Relaxed structures from a DFT study of ZnMe2 adsorbed on bare wurtzite ZnO(10-10)

They can include metastable forms and reference structures, such as a clean host or a free molecule. Learned potentials proposed many of the starting structures, and made any amorphous part.

A slab (C2H6O64Zn65), relaxed in r2SCAN+rVV10 with the first 64 atoms held:
137
Lattice="12.9027 0 0 0 10.3924 0 0 0 30" pbc="T T F"
O 1.611 1.972 5
O 4.837 1.972 5
O 8.062 1.972 5
O 11.288 1.972 5
O 1.611 7.168 5
O 4.837 7.168 5
O 8.062 7.168 5
O 11.288 7.168 5
Zn 1.607 0.163 5.344
Zn 4.833 0.163 5.344
Zn 8.059 0.163 5.344
Zn 11.284 0.163 5.344
Zn 1.607 5.359 5.344
Zn 4.833 5.359 5.344
Zn 8.059 5.359 5.344
Zn 11.284 5.359 5.344
Zn 3.224 2.578 5.815
Zn 6.45 2.578 5.815
Zn 9.675 2.578 5.815
Zn 12.901 2.578 5.815
Zn 3.224 7.774 5.815
Zn 6.45 7.774 5.815
Zn 9.675 7.774 5.815
Zn 12.901 7.774 5.815
O 3.22 4.541 5.964
O 6.446 4.541 5.964
O 9.671 4.541 5.964
O 12.897 4.541 5.964
O 3.22 9.737 5.964
O 6.446 9.737 5.964
O 9.671 9.737 5.964
O 12.897 9.737 5.964
O 0.003 1.941 7.765
O 3.228 1.941 7.765
O 6.454 1.941 7.765
O 9.68 1.941 7.765
O 0.003 7.137 7.765
O 3.228 7.137 7.765
O 6.454 7.137 7.765
O 9.68 7.137 7.765
Zn -0.001 5.179 7.878
Zn 3.225 5.179 7.878
Zn 6.45 5.179 7.878
Zn 9.676 5.179 7.878
Zn -0.001 10.376 7.878
Zn 3.225 10.376 7.878
Zn 6.45 10.376 7.878
Zn 9.676 10.376 7.878
Zn 1.616 2.556 8.675
Zn 4.841 2.556 8.675
Zn 8.067 2.556 8.675
Zn 11.293 2.556 8.675
Zn 1.616 7.752 8.675
Zn 4.841 7.752 8.675
Zn 8.067 7.752 8.675
Zn 11.293 7.752 8.675
O 1.612 4.53 8.758
O 4.838 4.53 8.758
O 8.064 4.53 8.758
O 11.289 4.53 8.758
O 1.612 9.726 8.758
O 4.838 9.726 8.758
O 8.064 9.726 8.758
O 11.289 9.726 8.758
O 1.626 1.939 10.566
O 4.84 1.93 10.553
O 8.053 1.939 10.566
O 11.291 1.938 10.564
Zn 1.591 5.165 10.624
Zn 4.839 5.159 10.626
Zn 8.087 5.165 10.625
Zn 11.291 5.153 10.648
O 1.622 7.139 10.567
O 4.84 7.132 10.56
O 8.058 7.139 10.567
O 11.291 7.129 10.562
Zn 1.615 10.358 10.64
Zn 4.839 10.354 10.638
Zn 8.063 10.358 10.64
Zn 11.29 10.354 10.642
Zn 0.01 2.582 11.438
Zn 9.67 2.582 11.438
Zn 0.004 7.781 11.441
Zn 9.676 7.781 11.441
Zn 3.252 2.57 11.477
Zn 6.428 2.57 11.477
O 3.212 4.534 11.495
O 6.467 4.534 11.496
Zn 3.241 7.787 11.46
Zn 6.439 7.787 11.459
O -0.001 4.542 11.568
O 9.679 4.542 11.568
O 0.002 9.739 11.553
O 3.227 9.742 11.552
O 6.452 9.742 11.552
O 9.677 9.739 11.553
O 3.248 1.942 13.374
O 6.431 1.943 13.374
O 0.006 1.952 13.357
O 9.673 1.952 13.357
Zn 3.187 5.184 13.379
Zn 6.492 5.184 13.379
O 0.005 7.136 13.358
O 3.242 7.149 13.368
O 6.438 7.149 13.368
O 9.675 7.136 13.358
Zn 0.01 5.172 13.521
Zn 9.67 5.171 13.521
Zn 0.005 10.378 13.5
Zn 3.235 10.364 13.493
Zn 6.444 10.364 13.494
Zn 9.674 10.378 13.5
Zn 1.632 2.754 13.966
Zn 8.047 2.755 13.966
Zn 11.291 2.765 13.965
Zn 1.62 7.962 13.967
Zn 8.061 7.962 13.967
Zn 11.291 7.961 13.962
O 4.839 4.522 14.091
Zn 4.84 7.918 14.153
Zn 4.839 2.583 14.303
O 1.643 4.569 14.331
O 8.037 4.569 14.331
O 11.291 4.572 14.332
O 1.616 9.77 14.321
O 4.84 9.767 14.342
O 8.063 9.77 14.321
O 11.291 9.77 14.311
H 4.842 1.479 16.058
Zn 4.84 4.495 16.094
H 3.943 6.816 16.099
H 5.745 6.812 16.095
C 4.837 2.482 16.528
C 4.844 6.385 16.564
H 3.95 2.445 17.166
H 5.72 2.448 17.172
H 4.847 6.712 17.603

A slab (C2H6O64Zn65), relaxed in r2SCAN+rVV10 with the first 64 atoms held:
137
Lattice="12.9027 0 0 0 10.3924 0 0 0 30" pbc="T T F"
O 1.611 1.972 5
O 4.837 1.972 5
O 8.062 1.972 5
O 11.288 1.972 5
O 1.611 7.168 5
O 4.837 7.168 5
O 8.062 7.168 5
O 11.288 7.168 5
Zn 1.607 0.163 5.344
Zn 4.833 0.163 5.344
Zn 8.059 0.163 5.344
Zn 11.284 0.163 5.344
Zn 1.607 5.359 5.344
Zn 4.833 5.359 5.344
Zn 8.059 5.359 5.344
Zn 11.284 5.359 5.344
Zn 3.224 2.578 5.815
Zn 6.45 2.578 5.815
Zn 9.675 2.578 5.815
Zn 12.901 2.578 5.815
Zn 3.224 7.774 5.815
Zn 6.45 7.774 5.815
Zn 9.675 7.774 5.815
Zn 12.901 7.774 5.815
O 3.22 4.541 5.964
O 6.446 4.541 5.964
O 9.671 4.541 5.964
O 12.897 4.541 5.964
O 3.22 9.737 5.964
O 6.446 9.737 5.964
O 9.671 9.737 5.964
O 12.897 9.737 5.964
O 0.003 1.941 7.765
O 3.228 1.941 7.765
O 6.454 1.941 7.765
O 9.68 1.941 7.765
O 0.003 7.137 7.765
O 3.228 7.137 7.765
O 6.454 7.137 7.765
O 9.68 7.137 7.765
Zn -0.001 5.179 7.878
Zn 3.225 5.179 7.878
Zn 6.45 5.179 7.878
Zn 9.676 5.179 7.878
Zn -0.001 10.376 7.878
Zn 3.225 10.376 7.878
Zn 6.45 10.376 7.878
Zn 9.676 10.376 7.878
Zn 1.616 2.556 8.675
Zn 4.841 2.556 8.675
Zn 8.067 2.556 8.675
Zn 11.293 2.556 8.675
Zn 1.616 7.752 8.675
Zn 4.841 7.752 8.675
Zn 8.067 7.752 8.675
Zn 11.293 7.752 8.675
O 1.612 4.53 8.758
O 4.838 4.53 8.758
O 8.064 4.53 8.758
O 11.289 4.53 8.758
O 1.612 9.726 8.758
O 4.838 9.726 8.758
O 8.064 9.726 8.758
O 11.289 9.726 8.758
O 1.614 1.931 10.553
O 4.826 1.939 10.567
O 8.065 1.938 10.563
O 11.302 1.939 10.566
Zn 1.613 5.159 10.626
Zn 4.861 5.165 10.625
Zn 8.065 5.153 10.648
Zn 11.267 5.165 10.624
O 1.614 7.131 10.56
O 4.832 7.138 10.567
O 8.065 7.129 10.562
O 11.297 7.138 10.566
Zn 1.613 10.354 10.638
Zn 4.837 10.358 10.64
Zn 8.064 10.354 10.642
Zn 11.291 10.358 10.64
Zn 6.444 2.582 11.438
Zn 9.686 2.582 11.438
Zn 6.45 7.781 11.441
Zn 9.68 7.78 11.441
Zn 0.025 2.57 11.476
Zn 3.202 2.57 11.478
O 3.24 4.534 11.497
O 12.888 4.534 11.495
Zn 0.014 7.787 11.457
Zn 3.213 7.787 11.459
O 6.453 4.542 11.567
O 9.676 4.542 11.568
O 0 9.742 11.551
O 3.225 9.742 11.553
O 6.45 9.739 11.553
O 9.678 9.739 11.553
O 0.021 1.942 13.371
O 3.203 1.943 13.376
O 6.447 1.952 13.357
O 9.682 1.952 13.357
Zn 3.265 5.183 13.382
Zn 12.863 5.183 13.378
O 0.014 7.149 13.366
O 3.211 7.149 13.369
O 6.447 7.136 13.357
O 9.681 7.136 13.358
Zn 6.444 5.172 13.52
Zn 9.686 5.171 13.521
Zn 0.008 10.364 13.492
Zn 3.218 10.364 13.493
Zn 6.447 10.377 13.5
Zn 9.681 10.377 13.5
Zn 4.821 2.754 13.966
Zn 8.064 2.765 13.965
Zn 11.308 2.754 13.965
Zn 4.833 7.962 13.967
Zn 8.065 7.96 13.962
Zn 11.295 7.962 13.967
O 1.612 4.522 14.093
Zn 1.612 7.92 14.146
Zn 1.611 2.581 14.303
O 4.811 4.569 14.33
O 8.065 4.572 14.332
O 11.32 4.569 14.331
O 1.612 9.768 14.342
O 4.836 9.77 14.321
O 8.064 9.769 14.311
O 11.292 9.77 14.321
H 1.583 1.473 16.058
Zn 1.586 4.492 16.096
H 0.699 6.818 16.105
H 2.499 6.806 16.12
C 1.564 2.477 16.527
C 1.592 6.379 16.576
H 0.657 2.443 17.137
H 2.427 2.443 17.199
H 1.586 6.697 17.618

A slab (C2H6O64Zn65), relaxed in r2SCAN+rVV10 with the first 64 atoms held:
137
Lattice="12.9027 0 0 0 10.3924 0 0 0 30" pbc="T T F"
O 1.611 1.972 5
O 4.837 1.972 5
O 8.062 1.972 5
O 11.288 1.972 5
O 1.611 7.168 5
O 4.837 7.168 5
O 8.062 7.168 5
O 11.288 7.168 5
Zn 1.607 0.163 5.344
Zn 4.833 0.163 5.344
Zn 8.059 0.163 5.344
Zn 11.284 0.163 5.344
Zn 1.607 5.359 5.344
Zn 4.833 5.359 5.344
Zn 8.059 5.359 5.344
Zn 11.284 5.359 5.344
Zn 3.224 2.578 5.815
Zn 6.45 2.578 5.815
Zn 9.675 2.578 5.815
Zn 12.901 2.578 5.815
Zn 3.224 7.774 5.815
Zn 6.45 7.774 5.815
Zn 9.675 7.774 5.815
Zn 12.901 7.774 5.815
O 3.22 4.541 5.964
O 6.446 4.541 5.964
O 9.671 4.541 5.964
O 12.897 4.541 5.964
O 3.22 9.737 5.964
O 6.446 9.737 5.964
O 9.671 9.737 5.964
O 12.897 9.737 5.964
O 0.003 1.941 7.765
O 3.228 1.941 7.765
O 6.454 1.941 7.765
O 9.68 1.941 7.765
O 0.003 7.137 7.765
O 3.228 7.137 7.765
O 6.454 7.137 7.765
O 9.68 7.137 7.765
Zn -0.001 5.179 7.878
Zn 3.225 5.179 7.878
Zn 6.45 5.179 7.878
Zn 9.676 5.179 7.878
Zn -0.001 10.376 7.878
Zn 3.225 10.376 7.878
Zn 6.45 10.376 7.878
Zn 9.676 10.376 7.878
Zn 1.616 2.556 8.675
Zn 4.841 2.556 8.675
Zn 8.067 2.556 8.675
Zn 11.293 2.556 8.675
Zn 1.616 7.752 8.675
Zn 4.841 7.752 8.675
Zn 8.067 7.752 8.675
Zn 11.293 7.752 8.675
O 1.612 4.53 8.758
O 4.838 4.53 8.758
O 8.064 4.53 8.758
O 11.289 4.53 8.758
O 1.612 9.726 8.758
O 4.838 9.726 8.758
O 8.064 9.726 8.758
O 11.289 9.726 8.758
O 1.614 1.931 10.553
O 4.828 1.939 10.566
O 8.066 1.938 10.564
O 11.304 1.939 10.567
Zn 1.613 5.159 10.626
Zn 4.862 5.165 10.625
Zn 8.065 5.153 10.648
Zn 11.268 5.165 10.625
O 1.614 7.131 10.56
O 4.833 7.139 10.567
O 8.066 7.129 10.563
O 11.299 7.138 10.567
Zn 1.613 10.354 10.638
Zn 4.838 10.358 10.64
Zn 8.065 10.354 10.642
Zn 11.292 10.358 10.64
Zn 6.445 2.582 11.438
Zn 9.687 2.582 11.438
Zn 6.451 7.781 11.441
Zn 9.681 7.78 11.441
Zn 0.026 2.57 11.478
Zn 3.203 2.57 11.477
O 3.241 4.534 11.496
O 12.889 4.534 11.497
Zn 0.015 7.787 11.459
Zn 3.213 7.787 11.459
O 6.453 4.542 11.568
O 9.677 4.542 11.568
O 0.001 9.742 11.553
O 3.226 9.742 11.552
O 6.451 9.739 11.553
O 9.679 9.739 11.553
O 0.024 1.943 13.375
O 3.207 1.943 13.373
O 6.448 1.952 13.357
O 9.684 1.952 13.357
Zn 3.266 5.183 13.38
Zn 12.864 5.183 13.381
O 0.016 7.149 13.368
O 3.212 7.149 13.368
O 6.449 7.136 13.358
O 9.683 7.136 13.358
Zn 6.444 5.171 13.521
Zn 9.687 5.171 13.521
Zn 0.009 10.365 13.494
Zn 3.219 10.365 13.493
Zn 6.449 10.377 13.5
Zn 9.682 10.377 13.5
Zn 4.822 2.754 13.966
Zn 8.066 2.765 13.965
Zn 11.31 2.754 13.966
Zn 4.835 7.962 13.967
Zn 8.066 7.96 13.962
Zn 11.297 7.963 13.968
O 1.614 4.523 14.094
Zn 1.614 7.92 14.147
Zn 1.616 2.582 14.303
O 4.811 4.569 14.331
O 8.065 4.572 14.332
O 11.319 4.569 14.331
O 1.614 9.768 14.343
O 4.837 9.77 14.321
O 8.066 9.769 14.311
O 11.294 9.77 14.321
H 1.638 1.474 16.058
Zn 1.623 4.492 16.098
H 0.714 6.809 16.112
H 2.514 6.816 16.116
C 1.643 2.478 16.528
C 1.615 6.379 16.577
H 0.77 2.438 17.186
H 2.541 2.448 17.152
H 1.611 6.697 17.619

A slab (C2H6O64Zn65), relaxed in r2SCAN+rVV10 with the first 64 atoms held:
137
Lattice="12.9027 0 0 0 10.3924 0 0 0 30" pbc="T T F"
O 1.611 1.972 5
O 4.837 1.972 5
O 8.062 1.972 5
O 11.288 1.972 5
O 1.611 7.168 5
O 4.837 7.168 5
O 8.062 7.168 5
O 11.288 7.168 5
Zn 1.607 0.163 5.344
Zn 4.833 0.163 5.344
Zn 8.059 0.163 5.344
Zn 11.284 0.163 5.344
Zn 1.607 5.359 5.344
Zn 4.833 5.359 5.344
Zn 8.059 5.359 5.344
Zn 11.284 5.359 5.344
Zn 3.224 2.578 5.815
Zn 6.45 2.578 5.815
Zn 9.675 2.578 5.815
Zn 12.901 2.578 5.815
Zn 3.224 7.774 5.815
Zn 6.45 7.774 5.815
Zn 9.675 7.774 5.815
Zn 12.901 7.774 5.815
O 3.22 4.541 5.964
O 6.446 4.541 5.964
O 9.671 4.541 5.964
O 12.897 4.541 5.964
O 3.22 9.737 5.964
O 6.446 9.737 5.964
O 9.671 9.737 5.964
O 12.897 9.737 5.964
O 0.003 1.941 7.765
O 3.228 1.941 7.765
O 6.454 1.941 7.765
O 9.68 1.941 7.765
O 0.003 7.137 7.765
O 3.228 7.137 7.765
O 6.454 7.137 7.765
O 9.68 7.137 7.765
Zn -0.001 5.179 7.878
Zn 3.225 5.179 7.878
Zn 6.45 5.179 7.878
Zn 9.676 5.179 7.878
Zn -0.001 10.376 7.878
Zn 3.225 10.376 7.878
Zn 6.45 10.376 7.878
Zn 9.676 10.376 7.878
Zn 1.616 2.556 8.675
Zn 4.841 2.556 8.675
Zn 8.067 2.556 8.675
Zn 11.293 2.556 8.675
Zn 1.616 7.752 8.675
Zn 4.841 7.752 8.675
Zn 8.067 7.752 8.675
Zn 11.293 7.752 8.675
O 1.612 4.53 8.758
O 4.838 4.53 8.758
O 8.064 4.53 8.758
O 11.289 4.53 8.758
O 1.612 9.726 8.758
O 4.838 9.726 8.758
O 8.064 9.726 8.758
O 11.289 9.726 8.758
O 1.614 1.93 10.553
O 4.828 1.939 10.566
O 8.066 1.938 10.564
O 11.304 1.939 10.566
Zn 1.613 5.159 10.626
Zn 4.862 5.165 10.625
Zn 8.065 5.153 10.648
Zn 11.268 5.165 10.625
O 1.614 7.131 10.56
O 4.833 7.138 10.567
O 8.066 7.129 10.563
O 11.299 7.138 10.567
Zn 1.613 10.354 10.638
Zn 4.838 10.358 10.64
Zn 8.065 10.354 10.642
Zn 11.292 10.358 10.64
Zn 6.444 2.582 11.438
Zn 9.687 2.582 11.438
Zn 6.45 7.78 11.441
Zn 9.681 7.78 11.441
Zn 0.026 2.57 11.477
Zn 3.203 2.57 11.477
O 3.241 4.534 11.496
O 12.889 4.534 11.496
Zn 0.015 7.787 11.459
Zn 3.213 7.786 11.459
O 6.453 4.542 11.568
O 9.677 4.542 11.568
O 0.001 9.742 11.552
O 3.226 9.742 11.552
O 6.451 9.739 11.553
O 9.678 9.739 11.553
O 0.023 1.943 13.374
O 3.206 1.943 13.373
O 6.448 1.952 13.357
O 9.683 1.952 13.357
Zn 3.266 5.183 13.381
Zn 12.864 5.183 13.38
O 0.016 7.149 13.368
O 3.212 7.149 13.369
O 6.449 7.136 13.358
O 9.682 7.136 13.358
Zn 6.444 5.171 13.521
Zn 9.687 5.171 13.521
Zn 0.009 10.364 13.493
Zn 3.219 10.364 13.493
Zn 6.448 10.377 13.5
Zn 9.682 10.377 13.5
Zn 4.822 2.754 13.966
Zn 8.066 2.765 13.965
Zn 11.31 2.754 13.966
Zn 4.834 7.962 13.968
Zn 8.065 7.96 13.962
Zn 11.296 7.962 13.967
O 1.614 4.522 14.093
Zn 1.614 7.92 14.147
Zn 1.614 2.581 14.303
O 4.811 4.569 14.331
O 8.065 4.572 14.332
O 11.319 4.569 14.331
O 1.614 9.768 14.342
O 4.837 9.769 14.321
O 8.065 9.769 14.311
O 11.293 9.77 14.321
H 1.617 1.472 16.059
Zn 1.614 4.491 16.096
H 0.713 6.81 16.109
H 2.514 6.812 16.111
C 1.617 2.477 16.527
C 1.613 6.379 16.575
H 0.733 2.442 17.171
H 2.504 2.444 17.166
H 1.612 6.699 17.616

A slab (C2H6O64Zn65), relaxed in r2SCAN+rVV10 with the first 64 atoms held:
137
Lattice="12.9027 0 0 0 10.3924 0 0 0 30" pbc="T T F"
O 1.611 1.972 5
O 4.837 1.972 5
O 8.062 1.972 5
O 11.288 1.972 5
O 1.611 7.168 5
O 4.837 7.168 5
O 8.062 7.168 5
O 11.288 7.168 5
Zn 1.607 0.163 5.344
Zn 4.833 0.163 5.344
Zn 8.059 0.163 5.344
Zn 11.284 0.163 5.344
Zn 1.607 5.359 5.344
Zn 4.833 5.359 5.344
Zn 8.059 5.359 5.344
Zn 11.284 5.359 5.344
Zn 3.224 2.578 5.815
Zn 6.45 2.578 5.815
Zn 9.675 2.578 5.815
Zn 12.901 2.578 5.815
Zn 3.224 7.774 5.815
Zn 6.45 7.774 5.815
Zn 9.675 7.774 5.815
Zn 12.901 7.774 5.815
O 3.22 4.541 5.964
O 6.446 4.541 5.964
O 9.671 4.541 5.964
O 12.897 4.541 5.964
O 3.22 9.737 5.964
O 6.446 9.737 5.964
O 9.671 9.737 5.964
O 12.897 9.737 5.964
O 0.003 1.941 7.765
O 3.228 1.941 7.765
O 6.454 1.941 7.765
O 9.68 1.941 7.765
O 0.003 7.137 7.765
O 3.228 7.137 7.765
O 6.454 7.137 7.765
O 9.68 7.137 7.765
Zn -0.001 5.179 7.878
Zn 3.225 5.179 7.878
Zn 6.45 5.179 7.878
Zn 9.676 5.179 7.878
Zn -0.001 10.376 7.878
Zn 3.225 10.376 7.878
Zn 6.45 10.376 7.878
Zn 9.676 10.376 7.878
Zn 1.616 2.556 8.675
Zn 4.841 2.556 8.675
Zn 8.067 2.556 8.675
Zn 11.293 2.556 8.675
Zn 1.616 7.752 8.675
Zn 4.841 7.752 8.675
Zn 8.067 7.752 8.675
Zn 11.293 7.752 8.675
O 1.612 4.53 8.758
O 4.838 4.53 8.758
O 8.064 4.53 8.758
O 11.289 4.53 8.758
O 1.612 9.726 8.758
O 4.838 9.726 8.758
O 8.064 9.726 8.758
O 11.289 9.726 8.758
O 1.612 1.924 10.541
O 4.825 1.945 10.568
O 8.066 1.94 10.568
O 11.31 1.946 10.57
Zn 11.279 5.149 10.634
Zn 1.609 5.167 10.617
Zn 4.856 5.152 10.629
O 1.614 7.138 10.562
O 4.842 7.127 10.559
O 8.065 7.125 10.562
O 11.29 7.125 10.559
Zn 1.612 10.35 10.64
Zn 4.838 10.365 10.64
Zn 8.065 10.355 10.642
Zn 11.293 10.365 10.64
Zn 8.064 5.148 10.652
Zn 6.442 2.579 11.447
Zn 9.69 2.579 11.446
Zn 3.232 7.79 11.431
Zn 6.454 7.779 11.444
Zn 9.678 7.778 11.442
Zn 12.898 7.786 11.435
Zn 0.04 2.566 11.489
Zn 3.189 2.562 11.482
O 0.005 4.537 11.525
O 3.224 4.534 11.506
O 6.45 9.737 11.55
O 9.68 9.737 11.549
O 6.449 4.54 11.572
O 9.68 4.54 11.569
O 3.228 9.741 11.553
O 12.901 9.738 11.555
O 0.003 7.112 13.347
O 3.227 7.114 13.342
O 0.059 1.983 13.374
O 3.172 1.982 13.366
O 6.442 1.954 13.368
O 9.688 1.952 13.367
Zn 3.264 5.144 13.378
Zn 12.872 5.141 13.413
O 6.441 7.133 13.359
O 9.687 7.134 13.358
Zn 0.008 0.022 13.497
Zn 3.219 0.023 13.496
Zn 6.433 5.167 13.529
Zn 9.69 5.167 13.524
Zn 6.45 10.378 13.498
Zn 9.68 10.376 13.498
Zn 1.614 7.96 13.928
Zn 4.802 2.737 13.982
Zn 11.326 2.736 13.984
Zn 8.066 2.764 13.97
Zn 8.064 7.949 13.961
Zn 4.826 7.97 13.958
Zn 11.304 7.968 13.957
O 1.624 4.565 14.271
O 4.804 4.559 14.346
O 8.062 4.574 14.326
O 11.313 4.557 14.342
O 1.614 9.754 14.3
O 4.828 9.776 14.306
O 8.065 9.76 14.303
O 11.301 9.774 14.305
Zn 1.615 2.475 14.533
Zn 1.779 4.831 16.077
C 1.64 2.149 16.493
H 1.588 1.058 16.558
H 2.551 2.45 17.022
H 0.785 2.54 17.053
C 1.957 5.517 17.841
H 1.93 6.607 17.863
H 2.907 5.184 18.261
H 1.149 5.135 18.465
